Relaxed structures: Cu(001) on N-ended Ta2N(0001) (ε-Fe2N structure)

The metal film is strained to fit the substrate, and the learned potential PET-MAD placed it. DFT then relaxed the substrate's upper half and the film's two nearest planes, with the rest of the film rigid.

The substrate's slab alone (24 N and 48 Ta atoms), relaxed in r2SCAN+rVV10:
72
Lattice="10.5579 0 0 -5.2789 9.1434 0 0 0 26.371" pbc="T T F"
Ta 1.843 -0.001 5.504
Ta 7.122 -0.001 5.504
Ta -0.918 1.595 5.501
Ta 4.36 1.595 5.501
Ta 1.722 2.978 5.5
Ta 7.001 2.978 5.5
Ta -0.796 4.571 5.504
Ta 4.483 4.571 5.504
Ta -3.558 6.167 5.501
Ta 1.721 6.167 5.501
Ta -0.917 7.549 5.5
Ta 4.362 7.549 5.5
N 0.001 0 6.625
N 5.28 0 6.625
N -2.639 4.572 6.625
N 2.64 4.572 6.625
Ta 3.531 0 7.868
Ta 8.81 0 7.868
Ta 0.874 1.514 7.87
Ta 6.152 1.514 7.87
Ta -1.766 3.058 7.87
Ta 3.513 3.058 7.87
Ta 0.892 4.572 7.868
Ta 6.171 4.572 7.868
Ta -1.766 6.085 7.87
Ta 3.513 6.085 7.87
Ta -4.405 7.63 7.87
Ta 0.874 7.63 7.87
N 2.639 1.524 9.115
N 7.918 1.524 9.115
N 0 3.048 9.115
N 5.279 3.048 9.115
N 0 6.096 9.115
N 5.279 6.096 9.115
N -2.639 7.62 9.115
N 2.64 7.62 9.115
Ta 1.769 0 10.377
Ta 7.048 0 10.377
Ta -0.885 1.532 10.377
Ta 4.394 1.532 10.377
Ta 1.754 3.04 10.378
Ta 7.033 3.04 10.378
Ta -0.87 4.572 10.377
Ta 4.409 4.572 10.377
Ta -3.524 6.104 10.377
Ta 1.755 6.104 10.377
Ta -0.885 7.611 10.378
Ta 4.394 7.611 10.378
N 0 0 11.552
N 5.279 0 11.552
N -2.64 4.571 11.552
N 2.639 4.571 11.552
Ta 3.473 0 12.803
Ta 8.752 0 12.803
Ta 0.902 1.563 12.803
Ta 6.181 1.563 12.803
Ta -1.737 3.008 12.804
Ta 3.542 3.008 12.804
Ta 0.833 4.572 12.803
Ta 6.112 4.572 12.803
Ta -1.737 6.134 12.803
Ta 3.542 6.134 12.803
Ta -4.376 7.58 12.804
Ta 0.903 7.58 12.804
N 2.639 1.524 13.729
N 7.918 1.524 13.729
N 0 3.048 13.728
N 5.279 3.048 13.728
N -0.001 6.096 13.729
N 5.278 6.096 13.729
N -2.639 7.619 13.728
N 2.639 7.619 13.728

The strained film alone (60 Cu atoms), relaxed in r2SCAN+rVV10:
60
Lattice="10.5579 0 0 -5.2789 9.1434 0 0 0 26.371" pbc="T T F"
Cu 3.32 0.025 16.002
Cu 6.839 0.025 16.002
Cu 10.358 0.025 16.002
Cu 1.56 1.853 16.002
Cu 5.079 1.853 16.002
Cu 8.598 1.853 16.002
Cu -0.2 3.682 16.002
Cu 3.32 3.682 16.002
Cu 6.839 3.682 16.002
Cu -1.959 5.511 16.002
Cu 1.56 5.511 16.002
Cu 5.079 5.511 16.002
Cu -3.719 7.34 16.002
Cu -0.2 7.34 16.002
Cu 3.32 7.34 16.002
Cu 1.56 0.025 17.72
Cu 5.079 0.025 17.72
Cu 8.599 0.025 17.72
Cu -0.2 1.853 17.72
Cu 3.32 1.853 17.72
Cu 6.839 1.853 17.72
Cu -1.959 3.682 17.72
Cu 1.56 3.682 17.72
Cu 5.079 3.682 17.72
Cu -0.2 5.511 17.72
Cu 3.32 5.511 17.72
Cu 6.839 5.511 17.72
Cu -1.959 7.339 17.72
Cu 1.56 7.339 17.72
Cu 5.079 7.339 17.72
Cu 3.32 0.025 19.497
Cu 6.84 0.025 19.497
Cu 10.359 0.025 19.497
Cu 1.561 1.854 19.497
Cu 5.08 1.854 19.497
Cu 8.599 1.854 19.497
Cu -0.199 3.683 19.497
Cu 3.32 3.683 19.497
Cu 6.84 3.683 19.497
Cu -1.959 5.511 19.497
Cu 1.561 5.511 19.497
Cu 5.08 5.511 19.497
Cu -3.718 7.34 19.497
Cu -0.199 7.34 19.497
Cu 3.32 7.34 19.497
Cu 1.561 0.025 21.277
Cu 5.08 0.025 21.277
Cu 8.599 0.025 21.277
Cu -0.199 1.854 21.277
Cu 3.32 1.854 21.277
Cu 6.84 1.854 21.277
Cu -1.959 3.682 21.277
Cu 1.561 3.682 21.277
Cu 5.08 3.682 21.277
Cu -0.199 5.511 21.277
Cu 3.32 5.511 21.277
Cu 6.84 5.511 21.277
Cu -1.959 7.34 21.277
Cu 1.561 7.34 21.277
Cu 5.08 7.34 21.277
